Computed properties of Hf2V3Fe (P63/mmc)

The starting structure is a guess, made by putting other elements into another crystal's structure, and relaxing or resizing it with learned potentials.

We optimised the atoms and lattice with plane-wave r2SCAN in our DFT code, keeping the symmetry. We then ran the hybrid HSE06 (our DFT code) on the result. For comparison we relaxed it with PBEsol (our DFT code) and the machine-learned potential PET-OMat-S.

Computing times, on virtual CPUs of a shared AMD EPYC server
Method | k-points | One run
r2SCAN (our DFT code) | 7×7×4 | 64 s on 1 CPU
r2SCAN (VASP) | 7×7×4 | not given
PBEsol (our DFT code) | 7×7×4 | 33 s on 1 CPU
r2SCAN (our DFT code, second run) | 7×7×4 | 50 s on 1 CPU
HSE06 (our DFT code) | 7×7×4 | 98 s on 8 CPUs
HSEsol (our DFT code) | 7×7×4 | 80 s on 8 CPUs
PET-OMat-S | n/a | under 1 s on 1 CPU
PBEsol+DMFT (w2dynamics) | 8×8×4 | not given
One run is the wall time to compute the 12-atom cell from scratch, at fixed geometry with those k-points, plus any analysis of its bands, orbitals and charges, which differs between methods. DMFT's k-points and times are for primitive cells, which can have fewer atoms, and one run covers its bands and all the iterations of its loop.

The properties listed below are for a state with no moment on Fe. HSE06 tends to make a metal's bands too wide and its moments too large, so a GGA is often nearer to measurement. The density of states is a broadened average over interpolated bands, and can be 20% or more from the value at the Fermi level itself.

The crystal is hexagonal, P63/mmc (No. 194), with a = 5.192 Å, c = 7.940 Å. Its sites are V 6h (0.3314, 0.1657, 1/4); Fe 2a (0, 0, 0); Hf 4f (1/3, 2/3, 0.060).

At 0 K, PBEsol finds no imaginary vibration at the zone centre.

Property | Method and value
Formation energy (eV/atom) | r2SCAN gives −0.083, PBEsol gives −0.185, PET-OMat-S gives −0.161
Volume per atom (Å³) | r2SCAN gives 15.45, PBEsol gives 15.07, PET-OMat-S gives 15.68
Bulk modulus (GPa) | PBEsol gives 178, PET-OMat-S gives 150
Density of states within 0.4 eV of E_F (states/eV per atom) | r2SCAN gives 0.92, HSE06 gives 0.64, PBEsol gives 1.00
Shear modulus (GPa) | PBEsol gives 57, PET-OMat-S gives 37
Debye temperature from elasticity (K) | PBEsol gives 317, PET-OMat-S gives 259
Highest phonon at Γ (cm⁻¹) | PBEsol gives 345, PET-OMat-S gives 326

It has no band gap in r2SCAN. It has none in HSE06 or HSEsol either. Dynamical mean-field theory (PBEsol+DMFT in w2dynamics; U = 6.6 eV and J = 0.82 eV on Fe d; U = 4.9 eV and J = 0.64 eV on V d) describes the paramagnet at 600 K. Such results depend on U and J. The paramagnet is a Fermi liquid. It has a mass enhancement of 1.2 and no large unscreened d moment.